Relaxed structures from a DFT study of Ti on Ga's site at the threading screw (c-type) dislocation in GaN (P63mc)

They can include metastable forms and reference structures, such as a clean host or a free molecule. Learned potentials proposed many of the starting structures, and made any amorphous part.

The defect in the dipole's cell (Ga335N336Ti, net moment 1 μB), relaxed in r2SCAN:
672
Lattice="17.5781 -19.2567 2.5678 20.6375 19.2567 -2.5087 0 0 10.3674" pbc="T T T"
N 15.383 13.297 -1.387
N 16.968 10.534 -1.335
N 23.313 10.564 -1.304
N 24.896 13.33 -1.295
N 20.139 10.553 -1.241
N 18.547 13.312 -1.188
N 21.722 13.325 -1.162
N 23.293 16.094 -0.994
Ga 13.75 8.698 -0.913
Ga 26.522 8.731 -0.892
N 20.117 16.084 -0.949
Ga 15.348 11.45 -0.795
Ga 15.344 5.949 -0.654
Ga 24.922 5.992 -0.673
Ga 16.942 8.702 -0.68
Ga 23.329 8.73 -0.666
Ga 24.926 11.478 -0.735
Ga 20.135 8.718 -0.595
Ga 18.537 11.459 -0.616
Ga 21.731 11.471 -0.597
Ga 16.936 14.207 -0.57
Ga 18.541 5.964 -0.504
Ga 21.732 5.98 -0.506
Ga 20.128 14.213 -0.46
Ga 23.322 14.223 -0.512
N 4.25 3.241 -0.255
Ga 16.952 3.213 -0.322
Ga 20.142 3.226 -0.27
Ga 23.324 3.246 -0.331
Ga 18.518 16.956 -0.243
Ga 21.704 16.965 -0.228
Ga 12.198 0.462 0.02
Ga 15.385 0.467 -0.005
Ga 18.568 0.471 0.011
Ga 21.739 0.484 0.025
Ga 24.884 0.516 0.01
N 32.834 3.216 -0.028
N 7.496 3.231 0.057
N 9.264 0.388 0.233
Ga 2.634 2.289 0.226
Ga 23.385 -2.262 0.396
Ga 5.829 2.287 0.35
Ga 34.469 2.261 0.368
N 28.254 -3.174 0.504
Ga 13.826 -2.283 0.481
N 9.052 5.95 0.503
N 31.237 5.977 0.451
Ga 26.571 -2.235 0.636
Ga 31.28 2.241 0.6
N 29.64 3.232 0.556
N 10.62 8.704 0.7
N 29.657 8.734 0.724
Ga 24.981 -5.016 0.794
N 8.948 -3.145 0.772
N 10.739 3.214 0.808
Ga 32.873 5.018 0.825
N 7.43 -5.924 0.914
Ga 12.244 -5.022 0.904
Ga 10.634 -2.243 0.935
Ga 9.051 2.385 0.872
Ga 7.394 5.032 0.872
N 28.071 5.965 0.919
N 12.221 5.945 0.974
N 13.792 8.697 1.043
Ga 10.651 -7.769 1.133
Ga 26.568 -7.784 1.087
N 26.487 8.733 1.064
Ga 28.151 -5.004 1.2
N 31.387 -3.175 1.156
Ga 8.985 7.779 1.152
N 15.392 11.439 1.158
N 24.899 11.498 1.221
N 5.814 -3.163 1.312
Ga 29.728 5.017 1.284
N 15.371 5.921 1.302
N 24.899 5.965 1.283
N 16.964 8.687 1.275
N 23.312 8.725 1.288
N 18.553 11.465 1.337
Ga 9.063 -4.983 1.358
N 13.8 3.137 1.44
N 26.481 3.194 1.369
Ga 10.582 5.024 1.392
N 21.729 5.949 1.449
N 20.138 8.708 1.359
N 21.725 11.482 1.356
N 16.976 14.225 1.384
N 23.309 14.254 1.443
Ga 7.478 -7.769 1.492
Ga 29.739 -7.792 1.453
N 34.522 -3.174 1.519
N 18.551 5.934 1.451
Ga 12.163 7.786 1.54
Ga 28.119 7.803 1.533
N 20.138 14.238 1.493
Ga 29.743 -2.236 1.558
N 16.97 3.166 1.635
N 23.325 3.185 1.626
Ga 31.331 -5.043 1.692
N 7.163 -0.37 1.66
N 20.15 3.18 1.686
Ga 13.756 10.535 1.652
Ga 26.524 10.567 1.711
N 18.547 16.994 1.711
N 21.713 17.003 1.726
Ga 5.877 -5.03 1.78
N 1.024 -0.409 1.849
N 4.164 -0.39 1.802
N 28.321 0.345 1.759
Ti 28.18 2.295 1.842
Ga 26.527 5.072 1.821
Ga 15.346 7.782 1.843
Ga 24.929 7.818 1.848
Ga 15.371 13.253 1.845
Ga 7.397 -2.252 1.885
N 32.888 -0.386 1.861
N 36.07 -0.413 1.915
Ga 13.751 5.027 1.871
Ga 16.951 10.526 1.895
Ga 23.333 10.563 1.926
Ga 24.929 13.32 1.933
N 12.251 0.29 1.976
N 15.413 0.395 1.951
N 18.588 0.419 1.967
N 21.773 0.426 1.983
N 24.972 0.414 1.973
Ga 18.544 7.791 2.001
Ga 21.738 7.807 2.004
Ga 20.14 10.548 1.989
Ga 18.543 13.288 2.042
N 29.578 -0.316 2.062
Ga 12.229 2.219 2.055
Ga 16.949 5.042 2.101
Ga 23.337 5.062 2.091
Ga 21.733 13.304 2.067
N 18.614 -16.022 2.243
Ga 4.249 -2.278 2.184
Ga 32.908 -2.299 2.154
N 2.62 2.352 2.183
Ga 20.144 5.052 2.168
Ga 23.322 16.059 2.233
N 15.405 -16.029 2.291
N 17.017 -2.336 2.281
N 20.209 -2.325 2.268
Ga 8.805 0.343 2.307
Ga 15.379 2.288 2.32
Ga 24.931 2.316 2.296
N 34.444 2.34 2.328
N 5.805 2.381 2.3
Ga 20.127 16.043 2.279
N 13.837 -2.361 2.433
N 23.413 -2.322 2.356
Ga 18.561 2.301 2.403
Ga 21.746 2.31 2.406
N 17.003 -13.289 2.493
N 20.213 -13.284 2.506
N 18.614 -5.07 2.486
N 21.813 -5.062 2.54
N 13.793 -13.29 2.638
N 18.609 -10.548 2.601
N 17.012 -7.812 2.627
N 20.214 -7.806 2.617
N 15.42 -5.079 2.582
N 26.647 -2.338 2.613
Ga 2.601 0.463 2.584
Ga 5.717 0.475 2.581
N 31.232 2.401 2.589
N 23.426 -13.288 2.69
N 15.404 -10.552 2.675
N 21.816 -10.545 2.683
N 25.011 -5.049 2.75
Ga 17.005 -0.453 2.703
Ga 20.181 -0.445 2.71
Ga 23.366 -0.432 2.746
Ga 34.485 0.44 2.679
Ga 31.381 0.529 2.676
Ga 37.656 0.453 2.66
Ga 17.019 -16.974 2.793
N 13.814 -7.814 2.788
N 23.415 -7.8 2.76
Ga 13.845 -0.459 2.753
Ga 26.565 -0.427 2.778
N 8.964 2.27 2.827
N 7.423 5.061 2.826
N 32.844 5.076 2.783
N 25.017 -10.55 2.919
N 12.203 -10.533 2.897
N 12.233 -5.09 2.856
N 10.679 -2.421 2.895
N 26.603 -7.798 3.043
Ga 18.616 -3.201 2.981
Ga 21.802 -3.19 3.023
Ga 4.202 3.213 2.972
Ga 15.418 -14.228 3.112
Ga 18.608 -14.221 3.052
Ga 21.794 -14.22 3.143
N 10.61 -7.769 3.091
Ga 15.444 -3.21 3.067
Ga 10.717 -0.535 3.105
N 9.032 7.767 3.11
Ga 17.016 -11.472 3.229
Ga 20.202 -11.465 3.236
Ga 17.028 -5.961 3.202
Ga 20.209 -5.952 3.185
N 28.201 -5.064 3.159
Ga 25.001 -3.167 3.203
Ga 32.864 3.194 3.198
Ga 15.431 -8.72 3.335
Ga 18.614 -8.713 3.254
Ga 21.798 -8.707 3.324
Ga 23.391 -5.942 3.318
N 9.01 -4.99 3.319
Ga 7.378 3.18 3.269
N 29.631 5.048 3.254
Ga 13.828 -11.471 3.375
Ga 23.385 -11.467 3.402
N 7.433 -7.752 3.449
N 29.786 -7.8 3.41
Ga 13.854 -5.973 3.379
Ga 12.302 -3.24 3.362
N 10.627 4.971 3.354
Ga 24.975 -8.712 3.542
N 29.927 -2.497 3.502
N 12.204 7.753 3.498
N 28.065 7.8 3.491
Ga 12.24 -8.703 3.561
Ga 26.557 -5.953 3.617
N 31.418 -5.093 3.64
N 13.791 10.529 3.608
Ga 10.654 -11.463 3.665
Ga 10.656 -5.933 3.721
N 5.845 -4.979 3.738
Ga 28.188 -3.238 3.731
Ga 8.979 5.926 3.727
Ga 31.291 5.948 3.68
N 26.487 10.567 3.667
N 7.429 -2.171 3.844
N 27.888 2.173 3.819
Ga 29.576 3.217 3.838
N 13.796 4.986 3.829
N 26.458 5.035 3.778
N 15.377 7.764 3.799
N 24.895 7.803 3.803
N 16.966 10.535 3.849
N 15.379 13.301 3.798
Ga 9.064 -8.693 3.893
Ga 28.15 -8.714 3.875
Ga 10.573 8.699 3.927
N 20.139 10.554 3.943
N 23.313 10.564 3.88
N 24.895 13.33 3.889
Ga 29.749 -5.971 4.043
Ga 9.079 -3.164 3.977
N 12.242 2.177 4
Ga 10.565 3.138 4.001
N 23.303 5.041 4.044
N 18.553 7.78 3.954
N 21.725 7.797 3.957
Ga 29.702 8.72 3.951
N 18.546 13.314 3.996
N 21.721 13.325 4.022
Ga 7.478 -5.929 4.141
N 32.984 -2.269 4.103
N 4.254 -2.232 4.14
Ga 29.735 -0.708 4.139
N 16.966 5.013 4.056
N 20.138 5.028 4.122
Ga 28.101 5.979 4.148
N 24.852 2.277 4.247
Ga 12.153 5.932 4.202
N 20.115 16.085 4.234
N 23.292 16.094 4.19
N 15.382 2.247 4.274
Ga 13.749 8.698 4.271
Ga 26.521 8.731 4.292
Ga 31.393 -3.313 4.409
N 18.555 2.265 4.357
N 21.719 2.275 4.36
Ga 15.346 11.452 4.388
Ga 24.925 11.478 4.449
Ga 5.896 -3.175 4.536
N 2.644 0.502 4.537
N 5.849 0.536 4.513
Ga 15.343 5.95 4.529
Ga 24.92 5.988 4.512
Ga 16.941 8.703 4.504
Ga 23.329 8.729 4.518
N 31.308 0.412 4.637
N 34.493 0.481 4.633
N 37.672 0.492 4.614
Ga 26.478 3.245 4.585
Ga 20.135 8.719 4.589
Ga 18.536 11.461 4.567
Ga 21.731 11.472 4.587
Ga 16.934 14.21 4.614
Ga 34.523 -3.229 4.746
N 13.777 -0.508 4.709
N 16.977 -0.49 4.658
N 20.156 -0.483 4.664
N 23.308 -0.48 4.698
N 26.382 -0.499 4.737
Ga 13.742 3.2 4.663
Ga 18.539 5.965 4.68
Ga 21.73 5.981 4.678
Ga 20.127 14.214 4.723
Ga 23.321 14.223 4.672
N 17.006 -16.917 4.75
N 18.6 -3.227 4.937
Ga 7.506 -0.402 4.899
N 4.249 3.241 4.929
Ga 16.95 3.214 4.862
Ga 20.137 3.227 4.915
Ga 23.312 3.246 4.853
Ga 18.516 16.957 4.941
N 18.604 -14.174 5.007
N 15.394 -3.232 5.023
N 21.805 -3.223 4.98
Ga 4.257 -0.448 5.035
Ga 27.992 0.475 4.955
Ga 21.703 16.966 4.956
N 15.404 -14.181 5.067
N 21.802 -14.166 5.097
N 20.213 -5.964 5.139
Ga 1.056 -0.46 5.077
Ga 32.893 -0.504 5.079
Ga 36.085 -0.474 5.141
N 10.465 -0.405 5.086
N 17.006 -11.442 5.183
N 20.209 -11.437 5.19
N 18.611 -8.703 5.207
N 17.007 -5.967 5.157
N 25.014 -3.222 5.164
Ga 12.197 0.462 5.204
Ga 15.384 0.467 5.178
Ga 18.565 0.471 5.195
Ga 21.732 0.484 5.21
Ga 24.87 0.513 5.197
N 7.496 3.231 5.241
N 32.804 3.209 5.16
N 13.804 -11.444 5.33
N 15.405 -8.705 5.29
N 21.816 -8.704 5.278
N 13.797 -5.962 5.336
N 23.42 -5.964 5.274
N 12.168 -3.205 5.325
N 23.412 -11.448 5.357
N 9.264 0.388 5.417
Ga 2.632 2.289 5.41
Ga 15.415 -16.061 5.519
Ga 18.601 -16.05 5.472
N 12.2 -8.7 5.518
N 25.017 -8.717 5.499
Ga 17.007 -2.284 5.51
Ga 20.194 -2.279 5.496
Ga 5.828 2.287 5.534
Ga 34.454 2.261 5.549
N 10.608 -11.459 5.623
N 26.62 -5.957 5.576
Ga 23.38 -2.265 5.58
N 31.228 5.966 5.637
Ga 17.01 -13.303 5.722
Ga 20.194 -13.295 5.735
N 10.591 -5.934 5.68
Ga 18.611 -5.035 5.716
N 28.244 -3.171 5.69
Ga 13.825 -2.283 5.665
N 9.052 5.951 5.687
Ga 18.607 -10.545 5.832
N 9.02 -8.697 5.849
N 28.199 -8.727 5.833
Ga 20.205 -7.788 5.847
Ga 15.427 -5.038 5.813
Ga 21.798 -5.029 5.769
Ga 26.554 -2.247 5.824
Ga 31.241 2.24 5.791
N 29.559 3.204 5.784
Ga 13.829 -13.305 5.863
Ga 23.377 -13.301 5.916
Ga 15.423 -10.548 5.905
Ga 21.793 -10.543 5.912
Ga 17.019 -7.792 5.857
N 10.62 8.704 5.883
N 29.655 8.732 5.908
Ga 13.833 -7.791 6.019
Ga 23.39 -7.787 5.988
N 29.791 -5.954 6
Ga 24.978 -5.02 5.979
N 8.948 -3.145 5.956
N 10.739 3.214 5.992
Ga 32.867 5.015 6.011
Ga 24.979 -10.553 6.146
Ga 12.239 -10.544 6.125
N 7.43 -5.924 6.098
Ga 12.244 -5.023 6.088
Ga 10.634 -2.243 6.119
Ga 9.05 2.385 6.055
Ga 7.393 5.032 6.056
N 28.056 5.969 6.101
N 12.221 5.945 6.158
N 13.792 8.697 6.227
N 26.484 8.734 6.248
Ga 10.65 -7.77 6.317
Ga 26.568 -7.784 6.271
N 31.377 -3.167 6.342
Ga 8.985 7.779 6.336
N 15.391 11.441 6.341
Ga 28.15 -5.002 6.384
N 24.899 11.498 6.404
Ga 9.063 -4.984 6.542
N 5.813 -3.163 6.495
N 26.484 3.179 6.535
Ga 29.707 5.022 6.462
N 15.371 5.921 6.486
N 24.9 5.958 6.467
N 16.964 8.688 6.458
N 20.138 8.708 6.543
N 23.312 8.723 6.472
N 18.553 11.465 6.521
N 21.725 11.482 6.54
Ga 29.739 -7.79 6.636
N 13.8 3.137 6.624
Ga 10.582 5.024 6.576
N 18.551 5.934 6.635
N 21.728 5.949 6.632
N 16.976 14.226 6.567
N 23.309 14.254 6.626
Ga 7.478 -7.769 6.676
N 34.517 -3.169 6.703
Ga 29.732 -2.207 6.736
Ga 12.163 7.786 6.724
Ga 28.114 7.804 6.72
N 20.138 14.237 6.677
N 7.162 -0.371 6.843
N 16.971 3.166 6.819
N 23.329 3.185 6.811
Ga 13.756 10.535 6.835
Ga 31.327 -5.037 6.876
N 28.242 0.356 6.922
N 20.151 3.18 6.871
Ga 26.523 10.567 6.895
N 18.548 16.994 6.894
N 21.714 17.002 6.91
Ga 5.876 -5.03 6.964
N 1.022 -0.409 7.032
N 4.164 -0.39 6.986
N 32.873 -0.375 7.049
Ga 28.117 2.296 7.019
Ga 26.527 5.061 7.002
Ga 15.346 7.782 7.027
Ga 24.93 7.814 7.032
Ga 15.37 13.255 7.028
Ga 7.396 -2.252 7.069
N 36.066 -0.411 7.099
N 15.413 0.395 7.134
Ga 13.751 5.027 7.055
Ga 16.951 10.527 7.079
Ga 23.334 10.562 7.109
Ga 24.929 13.32 7.117
N 29.537 -0.283 7.247
N 12.25 0.29 7.16
N 18.588 0.419 7.151
N 21.773 0.426 7.167
N 24.977 0.417 7.161
Ga 12.229 2.219 7.239
Ga 18.544 7.791 7.184
Ga 21.738 7.807 7.188
Ga 20.14 10.548 7.173
Ga 18.543 13.288 7.225
Ga 32.901 -2.293 7.338
Ga 16.949 5.042 7.285
Ga 23.336 5.062 7.276
Ga 21.734 13.303 7.251
N 18.61 -16.022 7.427
Ga 4.249 -2.279 7.368
N 2.62 2.352 7.366
Ga 20.144 5.053 7.352
Ga 23.322 16.058 7.417
N 15.395 -16.03 7.476
N 17.017 -2.336 7.464
N 20.209 -2.325 7.452
N 23.413 -2.321 7.539
Ga 8.805 0.343 7.491
Ga 15.38 2.288 7.504
Ga 24.936 2.318 7.485
N 34.445 2.343 7.509
N 5.805 2.381 7.483
Ga 20.128 16.043 7.462
N 13.837 -2.361 7.617
Ga 18.562 2.301 7.587
Ga 21.748 2.31 7.59
N 17 -13.29 7.677
N 20.212 -13.284 7.689
N 18.614 -5.071 7.67
N 21.813 -5.062 7.724
N 13.787 -13.294 7.821
N 18.608 -10.549 7.785
N 17.011 -7.813 7.81
N 20.213 -7.806 7.801
N 15.419 -5.08 7.766
N 26.645 -2.336 7.802
Ga 2.601 0.463 7.768
Ga 5.717 0.475 7.764
Ga 37.655 0.454 7.844
N 31.231 2.429 7.781
N 23.426 -13.288 7.874
N 15.402 -10.554 7.859
N 21.816 -10.545 7.867
N 23.415 -7.8 7.944
N 25.011 -5.049 7.935
Ga 13.845 -0.459 7.937
Ga 17.005 -0.453 7.887
Ga 20.182 -0.445 7.894
Ga 23.37 -0.431 7.928
Ga 34.48 0.443 7.863
Ga 31.36 0.549 7.86
Ga 17.014 -16.974 7.976
N 13.813 -7.816 7.972
N 12.232 -5.09 8.04
Ga 26.579 -0.425 7.961
N 8.964 2.27 8.011
N 7.423 5.061 8.009
N 32.848 5.082 7.967
N 12.199 -10.538 8.081
N 25.017 -10.55 8.102
N 10.679 -2.421 8.079
Ga 18.606 -14.221 8.236
N 26.603 -7.797 8.227
Ga 18.616 -3.201 8.165
Ga 21.803 -3.189 8.207
Ga 4.202 3.213 8.155
Ga 15.415 -14.228 8.295
Ga 21.793 -14.22 8.327
N 10.609 -7.771 8.274
N 28.203 -5.061 8.343
Ga 15.444 -3.21 8.25
Ga 10.717 -0.535 8.289
N 9.032 7.767 8.294
Ga 17.015 -11.472 8.413
Ga 20.202 -11.466 8.42
Ga 18.614 -8.713 8.438
Ga 17.028 -5.962 8.386
Ga 20.209 -5.952 8.369
Ga 25.001 -3.167 8.389
Ga 32.878 3.202 8.381
N 29.634 5.052 8.415
Ga 15.43 -8.721 8.519
Ga 21.798 -8.707 8.508
Ga 23.391 -5.942 8.502
N 9.01 -4.991 8.502
Ga 12.302 -3.241 8.545
Ga 7.378 3.18 8.453
N 10.627 4.971 8.538
Ga 13.826 -11.473 8.558
Ga 23.385 -11.467 8.586
N 7.433 -7.753 8.633
N 29.786 -7.799 8.593
Ga 13.853 -5.974 8.563
Ga 12.239 -8.705 8.745
Ga 24.975 -8.711 8.726
N 29.93 -2.476 8.681
N 12.204 7.752 8.682
N 28.068 7.8 8.677
Ga 10.65 -11.467 8.85
Ga 26.558 -5.951 8.8
N 31.416 -5.088 8.824
N 13.791 10.528 8.791
Ga 10.655 -5.934 8.904
N 5.845 -4.979 8.922
Ga 28.195 -3.234 8.911
Ga 8.979 5.926 8.911
Ga 31.29 5.952 8.86
N 26.488 10.567 8.851
N 7.429 -2.171 9.028
N 27.96 2.27 8.976
Ga 29.66 3.228 9.01
N 13.796 4.986 9.012
N 26.461 5.046 8.958
N 15.377 7.764 8.982
N 24.895 7.806 8.986
Ga 9.063 -8.695 9.076
Ga 28.15 -8.714 9.059
N 18.554 7.78 9.137
N 21.725 7.796 9.141
Ga 10.573 8.699 9.111
Ga 29.704 8.722 9.135
Ga 29.75 -5.97 9.227
Ga 9.08 -3.165 9.16
N 12.242 2.177 9.184
Ga 10.566 3.138 9.185
N 16.967 5.012 9.24
N 23.306 5.041 9.229
Ga 7.478 -5.93 9.325
N 32.987 -2.266 9.286
N 4.255 -2.232 9.323
Ga 29.724 -0.691 9.32
N 20.14 5.028 9.305
Ga 28.111 5.975 9.33
N 24.878 2.287 9.437
Ga 12.154 5.931 9.385
N 15.383 2.247 9.458
N 18.559 2.266 9.541
N 21.728 2.277 9.543
Ga 31.392 -3.306 9.589
Ga 5.896 -3.175 9.72
N 2.645 0.502 9.721
N 5.849 0.536 9.697
N 16.979 -0.49 9.842
N 20.16 -0.481 9.848
N 31.316 0.422 9.818
N 34.499 0.482 9.816
N 37.674 0.492 9.798
Ga 13.743 3.2 9.847
Ga 26.51 3.261 9.763
N 17.006 -16.917 9.933
Ga 34.524 -3.229 9.929
N 13.777 -0.508 9.893
N 23.319 -0.476 9.881
N 26.415 -0.473 9.925
N 18.602 -3.226 10.12
Ga 7.507 -0.403 10.082
Ga 28.011 0.543 10.118
N 18.605 -14.174 10.19
N 15.395 -3.231 10.207
N 21.809 -3.22 10.164
Ga 4.258 -0.448 10.219
N 15.405 -14.18 10.251
N 21.802 -14.165 10.281
N 17.008 -5.966 10.34
N 20.215 -5.963 10.323
N 25.024 -3.213 10.349
Ga 1.057 -0.46 10.261
Ga 32.897 -0.503 10.258
Ga 36.088 -0.474 10.325
N 10.466 -0.405 10.27
N 17.007 -11.442 10.367
N 20.21 -11.437 10.373
N 18.612 -8.703 10.391
N 13.805 -11.441 10.513
N 23.412 -11.448 10.54
N 15.406 -8.704 10.473
N 21.817 -8.703 10.462
N 13.798 -5.961 10.519
N 23.423 -5.961 10.459
N 12.168 -3.205 10.509
Ga 15.417 -16.059 10.702
Ga 18.602 -16.049 10.655
N 12.201 -8.698 10.701
N 25.018 -8.716 10.683
Ga 17.009 -2.283 10.693
Ga 20.196 -2.278 10.68
N 10.609 -11.455 10.806
N 26.622 -5.957 10.759
Ga 17.011 -13.302 10.906
Ga 20.194 -13.295 10.918
N 10.592 -5.933 10.864
Ga 18.612 -5.034 10.9
Ga 13.832 -13.301 11.048
Ga 18.608 -10.544 11.015
N 9.021 -8.696 11.033
N 28.199 -8.727 11.016
Ga 17.019 -7.791 11.041
Ga 20.205 -7.787 11.031
Ga 15.427 -5.038 10.996
Ga 21.8 -5.028 10.953
Ga 23.377 -13.301 11.1
Ga 15.424 -10.547 11.088
Ga 21.794 -10.542 11.096
Ga 13.834 -7.79 11.202
Ga 23.391 -7.785 11.172
N 29.793 -5.955 11.184
Ga 24.979 -10.553 11.33
Ga 12.24 -10.542 11.308
